Relaxed crystal structures

CaV2(PO4)2 (C2/c), relaxed in r2SCAN+U:
{"group": "C2/c", "cell": {"a": 16.74, "b": 4.966, "c": 17.178, "beta": 116.58}, "sites": [["Ca", "8f", 0.1544, 0.1565, 0.1497], ["V", "4c", 0.25, 0.25, 0], ["V", "4e", 0, 0.1909, 0.25], ["V", "8f", 0.0959, 0.2241, 0.4592], ["P", "8f", 0.0109, 0.2836, 0.6139], ["P", "8f", 0.2234, 0.2208, 0.3678], ["O", "8f", 0.0234, 0.4134, 0.1401], ["O", "8f", 0.0485, 0.1004, 0.6934], ["O", "8f", 0.0646, 0.2199, 0.5633], ["O", "8f", 0.0903, 0.2341, 0.946], ["O", "8f", 0.1269, 0.2364, 0.355], ["O", "8f", 0.2198, 0.0893, 0.5547], ["O", "8f", 0.2321, 0.3189, 0.2883], ["O", "8f", 0.2393, 0.4356, 0.1053]]}

Ca(VO)2(PO4)2 (Fdd2), relaxed in r2SCAN+U:
{"group": "Fdd2", "cell": {"a": 11.671, "b": 15.824, "c": 7.207}, "sites": [["Ca", "8a", 0, 0, 0], ["V", "16b", 0.1112, 0.1186, 0.6063], ["P", "16b", 0.0004, 0.2077, 0.9951], ["O", "16b", 0.0006, 0.0831, 0.493], ["O", "16b", 0.0116, 0.1481, 0.8286], ["O", "16b", 0.0137, 0.3493, 0.6661], ["O", "16b", 0.1049, 0.2338, 0.4774], ["O", "16b", 0.108, 0.264, 0.012]]}

V6O11 (P-1), relaxed in r2SCAN+U:
{"group": "P-1", "cell": {"a": 5.477, "b": 6.959, "c": 9.631, "alpha": 89.21, "beta": 80.3, "gamma": 72.09}, "sites": [["V", "2i", 0.1772, 0.2991, 0.0697], ["V", "2i", 0.192, 0.7963, 0.0646], ["V", "2i", 0.241, 0.3538, 0.4125], ["V", "2i", 0.2378, 0.8563, 0.4219], ["V", "2i", 0.2902, 0.9394, 0.7634], ["V", "2i", 0.2996, 0.4245, 0.7482], ["O", "2i", 0.009, 0.5945, 0.1093], ["O", "2i", 0.0617, 0.9168, 0.2453], ["O", "2i", 0.0944, 0.1407, 0.471], ["O", "2i", 0.1246, 0.482, 0.6095], ["O", "2i", 0.184, 0.6994, 0.8568], ["O", "2i", 0.205, 0.0471, 0.9715], ["O", "2i", 0.3369, 0.2385, 0.2101], ["O", "2i", 0.366, 0.5771, 0.3457], ["O", "2i", 0.4053, 0.8041, 0.5721], ["O", "2i", 0.4426, 0.1433, 0.705], ["O", "2i", 0.4812, 0.3209, 0.9349]]}

Ca2VO3 (P-3m1), relaxed in r2SCAN+U:
{"group": "P-3m1", "cell": {"a": 3.285, "c": 7.888}, "sites": [["Ca", "2d", "1/3", "2/3", 0.3215], ["V", "1a", 0, 0, 0], ["O", "1b", 0, 0, 0.5], ["O", "2d", "1/3", "2/3", 0.8547]]}

Ca2VO3 (Immm), relaxed in r2SCAN+U:
{"group": "Immm", "cell": {"a": 3.294, "b": 3.824, "c": 12.357}, "sites": [["V", "2a", 0, 0, 0], ["O", "2d", 0.5, 0, 0.5], ["Ca", "4i", 0, 0, 0.3481], ["O", "4i", 0, 0, 0.1624]]}

V9O17 (P-1), relaxed in r2SCAN+U:
{"group": "P-1", "cell": {"a": 5.438, "b": 6.946, "c": 14.538, "alpha": 95.64, "beta": 89.9, "gamma": 107.31}, "sites": [["V", "1a", 0, 0, 0], ["V", "1c", 0, 0.5, 0], ["V", "2i", 0.1487, 0.3924, 0.7755], ["V", "2i", 0.149, 0.8928, 0.7753], ["V", "2i", 0.2717, 0.9038, 0.3339], ["V", "2i", 0.272, 0.4173, 0.3437], ["V", "2i", 0.3021, 0.8059, 0.5467], ["V", "2i", 0.2913, 0.3028, 0.542], ["V", "2i", 0.4252, 0.7995, 0.1075], ["V", "2i", 0.4158, 0.3022, 0.1198], ["O", "2i", 0.0348, 0.816, 0.4579], ["O", "2i", 0.0607, 0.6374, 0.1263], ["O", "2i", 0.0434, 0.1066, 0.7262], ["O", "2i", 0.1057, 0.7582, 0.6384], ["O", "2i", 0.1227, 0.2927, 0.0357], ["O", "2i", 0.1348, 0.6185, 0.3071], ["O", "2i", 0.2077, 0.272, 0.2198], ["O", "2i", 0.2201, 0.0294, 0.8981], ["O", "2i", 0.3017, 0.546, 0.4815], ["O", "2i", 0.2843, 0.6793, 0.8041], ["O", "2i", 0.2966, 0.0116, 0.0813], ["O", "2i", 0.3551, 0.1878, 0.4054], ["O", "2i", 0.3592, 0.6672, 0.9885], ["O", "2i", 0.3742, 0.4377, 0.6605], ["O", "2i", 0.4616, 0.1037, 0.5716], ["O", "2i", 0.456, 0.398, 0.846], ["O", "2i", 0.4788, 0.9468, 0.2444]]}
